Relaxed structures from a DFT study of HNMe2 adsorbed on Si(111), with one Cl on each top Si atom

They can include metastable forms and reference structures, such as a clean host or a free molecule. Learned potentials proposed many of the starting structures, and made any amorphous part.

A slab (C2Cl9H16NSi54), relaxed in r2SCAN+rVV10 with the first 27 atoms held:
82
Lattice="11.531 0 0 -5.7655 9.9862 0 0 0 32" pbc="T T F"
H 1.921 1.11 5
H 5.765 1.11 5
H 9.609 1.11 5
H 0 4.439 5
H 3.843 4.439 5
H 7.687 4.439 5
H -1.922 7.767 5
H 1.921 7.767 5
H 5.765 7.767 5
Si 1.922 1.11 6.495
Si 5.766 1.11 6.495
Si 9.609 1.11 6.495
Si 0 4.438 6.495
Si 3.844 4.438 6.495
Si 7.687 4.438 6.495
Si -1.922 7.767 6.495
Si 1.922 7.767 6.495
Si 5.766 7.767 6.495
Si 0 0 7.28
Si 3.844 0 7.28
Si 7.687 0 7.28
Si -1.922 3.329 7.28
Si 1.922 3.329 7.28
Si 5.766 3.329 7.28
Si -3.844 6.657 7.28
Si 0 6.657 7.28
Si 3.844 6.657 7.28
Si 3.844 0 9.629
Si 7.688 0 9.629
Si -1.921 3.329 9.628
Si 1.923 3.329 9.629
Si 5.767 3.329 9.629
Si -3.844 6.659 9.628
Si 0 6.658 9.629
Si 3.845 6.658 9.628
Si -5.764 9.985 9.628
Si 0.001 2.218 10.412
Si 3.845 2.219 10.416
Si 7.689 2.219 10.416
Si -1.922 5.549 10.412
Si 1.923 5.548 10.414
Si 5.767 5.548 10.415
Si -3.841 8.877 10.42
Si 0.001 8.877 10.416
Si 3.846 8.877 10.415
Si 0.001 2.216 12.766
Si 3.845 2.219 12.771
Si 7.689 2.219 12.772
Si -1.923 5.549 12.766
Si 1.923 5.548 12.77
Si 5.768 5.549 12.77
Si -3.841 8.877 12.777
Si 0.001 8.877 12.771
Si 3.847 8.877 12.769
Si 1.924 1.112 13.545
Si 5.768 1.109 13.543
Si 9.611 1.109 13.542
Si -0.002 4.436 13.528
Si 3.846 4.439 13.538
Si 7.689 4.438 13.542
Si -1.918 7.766 13.545
Si 1.925 7.768 13.537
Si 5.768 7.767 13.545
Cl 1.922 1.125 15.607
Cl 5.767 1.108 15.605
Cl 9.615 1.109 15.603
Cl -0.015 4.427 15.59
Cl 3.855 4.443 15.602
Cl 7.691 4.44 15.604
Cl -1.905 7.755 15.607
Cl 1.935 7.775 15.601
Cl 5.764 7.764 15.605
H 1.904 5.556 17.308
H 0.85 3.539 18.312
H 2.629 3.583 18.335
N 1.761 5.486 18.309
H -0.378 5.698 18.283
H 0.567 7.205 18.297
C 1.73 4.087 18.694
C 0.538 6.18 18.669
H 1.716 4.012 19.784
H 0.453 6.22 19.758

A slab (C2Cl9H16NSi54), relaxed in r2SCAN+rVV10 with the first 27 atoms held:
82
Lattice="11.531 0 0 -5.7655 9.9862 0 0 0 32" pbc="T T F"
H 1.921 1.11 5
H 5.765 1.11 5
H 9.609 1.11 5
H 0 4.439 5
H 3.843 4.439 5
H 7.687 4.439 5
H -1.922 7.767 5
H 1.921 7.767 5
H 5.765 7.767 5
Si 1.922 1.11 6.495
Si 5.766 1.11 6.495
Si 9.609 1.11 6.495
Si 0 4.438 6.495
Si 3.844 4.438 6.495
Si 7.687 4.438 6.495
Si -1.922 7.767 6.495
Si 1.922 7.767 6.495
Si 5.766 7.767 6.495
Si 0 0 7.28
Si 3.844 0 7.28
Si 7.687 0 7.28
Si -1.922 3.329 7.28
Si 1.922 3.329 7.28
Si 5.766 3.329 7.28
Si -3.844 6.657 7.28
Si 0 6.657 7.28
Si 3.844 6.657 7.28
Si 0.001 -0.001 9.629
Si -1.92 3.328 9.629
Si 1.922 3.328 9.628
Si 5.767 3.328 9.628
Si -3.843 6.658 9.629
Si -0.001 6.658 9.627
Si 3.844 6.657 9.628
Si -1.922 9.985 9.629
Si 1.923 9.985 9.629
Si 0.002 2.218 10.417
Si 3.845 2.218 10.413
Si 7.689 2.218 10.414
Si -1.921 5.547 10.415
Si 1.921 5.548 10.411
Si 5.767 5.547 10.414
Si -3.843 8.876 10.418
Si 0.001 8.876 10.415
Si 3.846 8.875 10.417
Si 0.002 2.218 12.773
Si 3.845 2.217 12.768
Si 7.691 2.217 12.769
Si -1.92 5.547 12.771
Si 1.919 5.549 12.764
Si 5.768 5.548 12.768
Si -3.843 8.876 12.775
Si 0.002 8.875 12.771
Si 3.846 8.875 12.773
Si 1.925 1.109 13.545
Si 5.769 1.109 13.537
Si 9.612 1.108 13.545
Si 0.002 4.437 13.542
Si 3.842 4.439 13.526
Si 7.689 4.436 13.537
Si -1.92 7.766 13.543
Si 1.924 7.766 13.542
Si 5.767 7.764 13.546
Cl 1.938 1.117 15.607
Cl 5.777 1.103 15.601
Cl 9.611 1.108 15.605
Cl 0.006 4.438 15.603
Cl 3.825 4.45 15.588
Cl 7.698 4.43 15.601
Cl 5.767 7.749 15.608
Cl -1.918 7.765 15.605
Cl 1.926 7.762 15.603
H 5.718 3.347 17.315
H 4.362 1.729 18.323
H 3.439 3.25 18.305
N 5.581 3.43 18.315
H 6.475 5.322 18.318
H 4.698 5.39 18.297
C 4.35 2.757 18.689
C 5.571 4.834 18.684
H 4.271 2.725 19.778
H 5.559 4.922 19.773

A slab (C2Cl9H16NSi54), relaxed in r2SCAN+rVV10 with the first 27 atoms held:
82
Lattice="11.531 0 0 -5.7655 9.9862 0 0 0 32" pbc="T T F"
H 1.921 1.11 5
H 5.765 1.11 5
H 9.609 1.11 5
H 0 4.439 5
H 3.843 4.439 5
H 7.687 4.439 5
H -1.922 7.767 5
H 1.921 7.767 5
H 5.765 7.767 5
Si 1.922 1.11 6.495
Si 5.766 1.11 6.495
Si 9.609 1.11 6.495
Si 0 4.438 6.495
Si 3.844 4.438 6.495
Si 7.687 4.438 6.495
Si -1.922 7.767 6.495
Si 1.922 7.767 6.495
Si 5.766 7.767 6.495
Si 0 0 7.28
Si 3.844 0 7.28
Si 7.687 0 7.28
Si -1.922 3.329 7.28
Si 1.922 3.329 7.28
Si 5.766 3.329 7.28
Si -3.844 6.657 7.28
Si 0 6.657 7.28
Si 3.844 6.657 7.28
Si 0 -0.001 9.629
Si 7.687 -0.001 9.629
Si -1.922 3.328 9.629
Si 1.921 3.328 9.628
Si 5.765 3.328 9.629
Si -3.844 6.657 9.629
Si -0.002 6.659 9.628
Si 3.843 6.657 9.628
Si -1.922 9.984 9.629
Si 0 2.218 10.416
Si 3.843 2.217 10.412
Si 7.688 2.218 10.416
Si -1.922 5.547 10.416
Si 1.92 5.548 10.411
Si 5.766 5.547 10.414
Si -3.844 8.875 10.416
Si 0.001 8.876 10.419
Si 3.844 8.876 10.416
Si -0.001 2.218 12.772
Si 3.842 2.215 12.766
Si 7.686 2.217 12.772
Si -1.923 5.548 12.771
Si 1.916 5.549 12.764
Si 5.764 5.545 12.769
Si -3.843 8.875 12.772
Si 0 8.876 12.777
Si 3.842 8.875 12.772
Si 1.921 1.108 13.543
Si 5.764 1.11 13.545
Si 9.609 1.108 13.544
Si -0.001 4.437 13.542
Si 3.837 4.435 13.524
Si 7.687 4.436 13.54
Si -1.922 7.765 13.546
Si 1.922 7.764 13.546
Si 5.766 7.764 13.539
Cl 1.924 1.108 15.604
Cl 5.762 1.123 15.607
Cl 9.608 1.107 15.605
Cl 0.002 4.438 15.603
Cl 3.82 4.429 15.586
Cl 7.697 4.438 15.605
Cl -1.924 7.763 15.606
Cl 1.933 7.754 15.608
Cl 5.77 7.761 15.604
H 5.753 5.464 17.336
H 6.274 3.396 18.293
H 4.499 3.515 18.252
N 5.583 5.37 18.33
H 3.475 5.782 18.267
H 4.554 7.192 18.378
C 5.42 3.966 18.662
C 4.42 6.157 18.697
H 5.383 3.853 19.748
H 4.309 6.153 19.784

A slab (C2Cl9H16NSi54), relaxed in r2SCAN+rVV10 with the first 27 atoms held:
82
Lattice="11.531 0 0 -5.7655 9.9862 0 0 0 32" pbc="T T F"
H 1.921 1.11 5
H 5.765 1.11 5
H 9.609 1.11 5
H 0 4.439 5
H 3.843 4.439 5
H 7.687 4.439 5
H -1.922 7.767 5
H 1.921 7.767 5
H 5.765 7.767 5
Si 1.922 1.11 6.495
Si 5.766 1.11 6.495
Si 9.609 1.11 6.495
Si 0 4.438 6.495
Si 3.844 4.438 6.495
Si 7.687 4.438 6.495
Si -1.922 7.767 6.495
Si 1.922 7.767 6.495
Si 5.766 7.767 6.495
Si 0 0 7.28
Si 3.844 0 7.28
Si 7.687 0 7.28
Si -1.922 3.329 7.28
Si 1.922 3.329 7.28
Si 5.766 3.329 7.28
Si -3.844 6.657 7.28
Si 0 6.657 7.28
Si 3.844 6.657 7.28
Si 0 0.001 9.628
Si 3.846 0.001 9.628
Si 7.686 0 9.628
Si -1.922 3.329 9.629
Si 1.922 3.329 9.629
Si 5.766 3.329 9.628
Si -3.843 6.658 9.628
Si 0 6.658 9.629
Si 3.844 6.658 9.628
Si 0.001 2.219 10.416
Si 3.845 2.219 10.415
Si 7.688 2.219 10.415
Si -1.921 5.548 10.416
Si 1.923 5.548 10.416
Si 5.766 5.548 10.414
Si -3.841 8.878 10.411
Si 0.001 8.876 10.419
Si 3.843 8.878 10.411
Si 0.001 2.22 12.771
Si 3.845 2.219 12.771
Si 7.687 2.219 12.77
Si -1.921 5.549 12.771
Si 1.922 5.549 12.772
Si 5.766 5.549 12.769
Si -3.84 8.88 12.765
Si 0.001 8.876 12.777
Si 3.841 8.88 12.765
Si 1.923 1.11 13.542
Si 5.767 1.11 13.545
Si 9.61 1.11 13.542
Si 0.001 4.438 13.543
Si 3.845 4.438 13.539
Si 7.688 4.438 13.537
Si -1.923 7.766 13.545
Si 1.925 7.766 13.545
Si 5.767 7.773 13.524
Cl 1.926 1.107 15.603
Cl 5.767 1.113 15.605
Cl 9.61 1.107 15.603
Cl 0.003 4.439 15.604
Cl 3.847 4.432 15.604
Cl 7.687 4.429 15.602
Cl -1.936 7.761 15.607
Cl 1.94 7.761 15.607
Cl 5.768 7.793 15.586
H 5.765 5.603 17.319
N 5.772 5.782 18.316
H 7.859 5.934 18.314
H 3.691 6.003 18.323
H 7.043 7.514 18.267
H 4.558 7.556 18.282
C 4.58 6.526 18.68
C 6.989 6.488 18.671
H 4.515 6.594 19.769
H 7.061 6.56 19.759
